Relaxed structures from a DFT study of HfCp(NMe2)3 adsorbed on bare rutile SnO2(110)

They can include metastable forms and reference structures, such as a clean host or a free molecule. Learned potentials proposed many of the starting structures, and made any amorphous part.

A slab (C11H23HfN3O96Sn48), relaxed in r2SCAN+rVV10 with the first 72 atoms held:
182
Lattice="11.7086 0 0 4.0184 10.9974 0 0 0 37" pbc="T T F"
O 7.163 0.916 5
O 9.784 2.749 5
O 12.405 4.582 5
O 3.318 6.415 5
O 5.939 8.248 5
O 8.56 10.081 5
Sn 5.852 0 6.164
Sn 8.473 1.833 6.164
Sn 11.095 3.666 6.164
Sn 13.716 5.498 6.164
Sn 4.628 7.331 6.164
Sn 7.25 9.164 6.164
O 9.682 0.104 6.285
O 4.644 1.728 6.286
O 12.303 1.937 6.285
O 7.265 3.561 6.286
O 3.216 3.77 6.285
O 9.886 5.394 6.286
O 5.837 5.603 6.285
O 12.507 7.226 6.286
O 8.458 7.436 6.285
O 3.42 9.059 6.286
O 11.079 9.269 6.285
O 6.041 10.892 6.286
Sn 11.706 0 6.57
Sn 2.619 1.833 6.57
Sn 5.24 3.666 6.57
Sn 7.861 5.498 6.57
Sn 10.482 7.331 6.57
Sn 13.104 9.164 6.57
O 7.163 0.916 7.616
O 9.784 2.749 7.616
O 12.405 4.582 7.616
O 3.318 6.415 7.616
O 5.939 8.248 7.616
O 8.56 10.08 7.616
O 11.706 0 8.556
O 2.619 1.833 8.556
O 5.24 3.666 8.556
O 7.861 5.499 8.556
O 10.482 7.332 8.556
O 13.103 9.165 8.556
Sn 7.163 0.916 9.634
Sn 9.784 2.749 9.634
Sn 12.405 4.582 9.634
Sn 3.317 6.415 9.634
Sn 5.939 8.248 9.634
Sn 8.56 10.081 9.634
O 9.226 0.756 9.745
O 5.099 1.077 9.744
O 11.848 2.589 9.745
O 7.72 2.91 9.744
O 2.76 4.421 9.745
O 10.341 4.743 9.744
O 5.381 6.254 9.745
O 12.962 6.576 9.744
O 8.002 8.087 9.745
O 3.875 8.409 9.744
O 10.623 9.92 9.745
O 6.496 10.242 9.744
Sn 1.308 0.916 9.898
Sn 3.929 2.749 9.898
Sn 6.551 4.582 9.898
Sn 9.172 6.415 9.898
Sn 11.793 8.248 9.898
Sn 14.414 10.081 9.898
O 11.706 0 11.166
O 2.619 1.833 11.166
O 5.24 3.666 11.166
O 7.861 5.498 11.166
O 10.482 7.331 11.166
O 13.104 9.164 11.166
O 7.191 0.935 11.735
O 12.396 4.544 11.747
O 3.317 6.409 11.727
O 5.927 8.264 11.729
O 8.544 10.095 11.72
O 9.802 2.73 11.765
Sn 5.861 0.005 12.958
Sn 13.707 5.491 12.984
Sn 4.625 7.327 12.993
Sn 7.249 9.163 12.991
Sn 8.499 1.846 13.065
Sn 11.075 3.654 13.063
O 12.537 7.16 13.148
O 9.645 0.145 13.206
O 4.679 1.679 13.175
Sn 2.628 1.841 13.217
O 12.274 1.976 13.248
O 7.315 3.514 13.173
Sn 5.256 3.672 13.219
O 3.183 3.824 13.185
O 9.923 5.342 13.181
O 5.801 5.664 13.156
O 8.419 7.498 13.164
O 3.453 9.002 13.17
Sn 13.093 9.147 13.235
O 11.036 9.322 13.161
O 6.077 10.847 13.218
Sn 15.716 10.986 13.216
Sn 7.866 5.504 13.252
Sn 10.48 7.33 13.256
O 7.132 0.911 14.326
O 5.928 8.261 14.349
O 8.559 10.095 14.33
O 12.418 4.58 14.363
O 3.302 6.426 14.35
O 9.812 2.744 14.478
O 5.274 3.704 15.248
O 2.663 1.861 15.31
O 7.854 5.54 15.286
O 10.488 7.334 15.302
O 13.093 9.067 15.274
O 4.005 10.924 15.288
Sn 7.152 0.919 16.294
Sn 12.393 4.595 16.336
Sn 3.304 6.427 16.336
Sn 5.949 8.223 16.331
Sn 8.581 10.06 16.306
O 9.188 0.742 16.471
Sn 1.315 0.89 16.484
O 5.104 1.035 16.638
Sn 9.768 2.724 16.576
Sn 4.017 2.814 16.607
O 7.711 2.852 16.561
O 2.728 4.437 16.604
O 5.32 6.298 16.634
O 7.965 8.153 16.648
Sn 14.343 10.03 16.62
Sn 6.571 4.604 16.705
O 10.396 4.683 16.664
Sn 9.181 6.416 16.725
O 13.004 6.511 16.716
O 3.923 8.396 16.713
O 10.598 9.986 16.653
O 6.514 10.218 16.68
O 11.907 2.618 16.76
Sn 11.774 8.233 16.77
O 11.676 0.171 17.915
O 5.248 3.658 17.904
O 7.84 5.532 17.906
O 10.469 7.322 17.948
O 13.102 9.21 17.927
O 2.628 1.779 17.973
H 1.723 3.933 18.634
H 4.031 0.482 18.788
H 7.564 2.015 18.841
H 8.587 0.529 18.877
N 9.666 2.387 18.858
C 3.169 1.11 19.105
C 8.487 1.56 19.224
H 8.54 4.132 19.343
H 10.275 4.387 19.285
H 5.846 10.277 19.427
Hf 11.495 1.352 19.537
H 12.333 5.049 19.515
C 9.504 3.678 19.577
C 13.026 4.196 19.608
C 2.27 0.164 19.864
H 4.366 2.842 19.932
H 3.534 9.51 19.874
C 3.734 1.996 20.174
N 12.404 3.043 20.216
H 2.176 4.547 20.198
H 8.385 1.534 20.312
H 9.566 3.514 20.66
H 13.707 9.388 20.707
C 14.727 9.779 20.798
N 10.708 0.229 21.006
C 2.498 0.367 21.188
C 3.381 1.503 21.378
C 12.239 3.261 21.642
H 3.519 9.267 21.632
H 11.58 4.116 21.855
H 6.131 10.744 21.988
H 11.826 2.38 22.139
H 1.501 3.463 22.117
H 8.995 0.12 22.221
C 9.997 0.571 22.218
H 9.869 1.651 22.319
H 3.695 1.88 22.341
H 10.521 0.205 23.113

A slab (C11H23HfN3O96Sn48), relaxed in r2SCAN+rVV10 with the first 72 atoms held:
182
Lattice="11.7086 0 0 4.0184 10.9974 0 0 0 37" pbc="T T F"
O 7.163 0.916 5
O 9.784 2.749 5
O 12.405 4.582 5
O 3.318 6.415 5
O 5.939 8.248 5
O 8.56 10.081 5
Sn 5.852 0 6.164
Sn 8.473 1.833 6.164
Sn 11.095 3.666 6.164
Sn 13.716 5.498 6.164
Sn 4.628 7.331 6.164
Sn 7.25 9.164 6.164
O 9.682 0.104 6.285
O 4.644 1.728 6.286
O 12.303 1.937 6.285
O 7.265 3.561 6.286
O 3.216 3.77 6.285
O 9.886 5.394 6.286
O 5.837 5.603 6.285
O 12.507 7.226 6.286
O 8.458 7.436 6.285
O 3.42 9.059 6.286
O 11.079 9.269 6.285
O 6.041 10.892 6.286
Sn 11.706 0 6.57
Sn 2.619 1.833 6.57
Sn 5.24 3.666 6.57
Sn 7.861 5.498 6.57
Sn 10.482 7.331 6.57
Sn 13.104 9.164 6.57
O 7.163 0.916 7.616
O 9.784 2.749 7.616
O 12.405 4.582 7.616
O 3.318 6.415 7.616
O 5.939 8.248 7.616
O 8.56 10.08 7.616
O 11.706 0 8.556
O 2.619 1.833 8.556
O 5.24 3.666 8.556
O 7.861 5.499 8.556
O 10.482 7.332 8.556
O 13.103 9.165 8.556
Sn 7.163 0.916 9.634
Sn 9.784 2.749 9.634
Sn 12.405 4.582 9.634
Sn 3.317 6.415 9.634
Sn 5.939 8.248 9.634
Sn 8.56 10.081 9.634
O 9.226 0.756 9.745
O 5.099 1.077 9.744
O 11.848 2.589 9.745
O 7.72 2.91 9.744
O 2.76 4.421 9.745
O 10.341 4.743 9.744
O 5.381 6.254 9.745
O 12.962 6.576 9.744
O 8.002 8.087 9.745
O 3.875 8.409 9.744
O 10.623 9.92 9.745
O 6.496 10.242 9.744
Sn 1.308 0.916 9.898
Sn 3.929 2.749 9.898
Sn 6.551 4.582 9.898
Sn 9.172 6.415 9.898
Sn 11.793 8.248 9.898
Sn 14.414 10.081 9.898
O 11.706 0 11.166
O 2.619 1.833 11.166
O 5.24 3.666 11.166
O 7.861 5.498 11.166
O 10.482 7.331 11.166
O 13.104 9.164 11.166
O 7.194 0.937 11.723
O 12.374 4.557 11.725
O 3.317 6.433 11.711
O 5.932 8.263 11.727
O 8.541 10.087 11.713
O 9.787 2.747 11.755
Sn 5.858 0.008 12.948
Sn 13.704 5.496 12.947
Sn 4.629 7.335 12.994
Sn 7.245 9.166 13.006
O 4.684 1.679 13.126
Sn 8.495 1.854 13.068
Sn 11.066 3.652 13.072
O 3.177 3.833 13.108
O 5.792 5.664 13.126
O 12.541 7.172 13.126
O 8.415 7.499 13.131
O 11.036 9.325 13.114
Sn 11.701 0.002 13.247
O 9.652 0.154 13.173
Sn 2.624 1.844 13.222
O 12.264 1.98 13.179
O 7.298 3.516 13.162
Sn 5.237 3.672 13.238
O 9.917 5.347 13.163
Sn 7.856 5.505 13.249
Sn 10.478 7.336 13.24
O 3.459 9.012 13.165
Sn 13.094 9.162 13.231
O 6.069 10.84 13.174
O 7.146 0.885 14.303
O 12.441 4.592 14.31
O 3.304 6.414 14.312
O 8.57 10.095 14.315
O 5.931 8.244 14.353
O 9.792 2.739 14.459
O 2.652 1.864 15.231
O 13.085 9.133 15.246
O 5.196 3.706 15.254
O 7.817 5.558 15.263
O 10.474 7.374 15.255
O 4.013 10.976 15.318
Sn 7.156 0.915 16.276
Sn 12.408 4.594 16.284
Sn 3.305 6.423 16.289
Sn 5.945 8.234 16.35
Sn 8.552 10.1 16.299
O 9.16 0.752 16.536
O 11.878 2.652 16.541
O 7.682 2.842 16.46
O 10.418 4.754 16.472
O 6.509 10.215 16.539
Sn 1.334 0.954 16.587
O 5.13 1.035 16.574
Sn 9.773 2.764 16.609
O 2.717 4.482 16.632
O 5.309 6.298 16.608
O 13.003 6.535 16.602
O 7.987 8.167 16.58
O 3.888 8.376 16.618
O 10.578 9.985 16.62
Sn 14.364 10.074 16.639
Sn 3.947 2.768 16.69
Sn 6.547 4.573 16.684
Sn 9.179 6.418 16.683
Sn 11.766 8.245 16.697
O 2.651 1.759 17.829
O 5.24 3.67 17.889
O 7.872 5.481 17.863
O 10.472 7.335 17.889
O 13.103 9.157 17.859
O 11.704 0.057 17.967
H 6.14 8.461 18.428
N 9.817 2.66 18.701
H 8.019 1.574 18.94
H 11.499 3.904 18.948
H 7.757 10.5 18.985
H 7.826 3.325 19.194
H 9.954 4.742 19.241
C 8.509 2.477 19.324
C 10.485 3.788 19.345
H 2.092 2.197 19.562
C 5.956 8.56 19.559
H 4.998 8.066 19.712
H 14.351 8.399 19.655
H 12.863 10.559 19.707
Hf 0.191 0.071 20.039
H 6.771 7.947 19.963
N 5.979 9.905 19.967
C 7.324 10.428 20.007
H 3.331 0.438 20.415
H 8.646 2.327 20.401
H 10.594 3.57 20.413
C 14.41 9.152 20.426
H 1.453 3.576 20.467
C 13.602 10.317 20.452
C 1.788 2.533 20.557
H 7.988 9.78 20.592
N 0.74 1.7 21.137
H 2.681 2.537 21.199
C 9.934 0.064 21.599
C 3.543 9.182 21.561
H 4.288 8.449 21.829
H 9.51 1.012 21.889
H 11.858 3.339 22.316
C 14.973 10.359 22.284
C 12.105 2.275 22.426
H 11.259 1.783 22.895
H 1.251 2.22 23.114
H 15.476 10.67 23.185
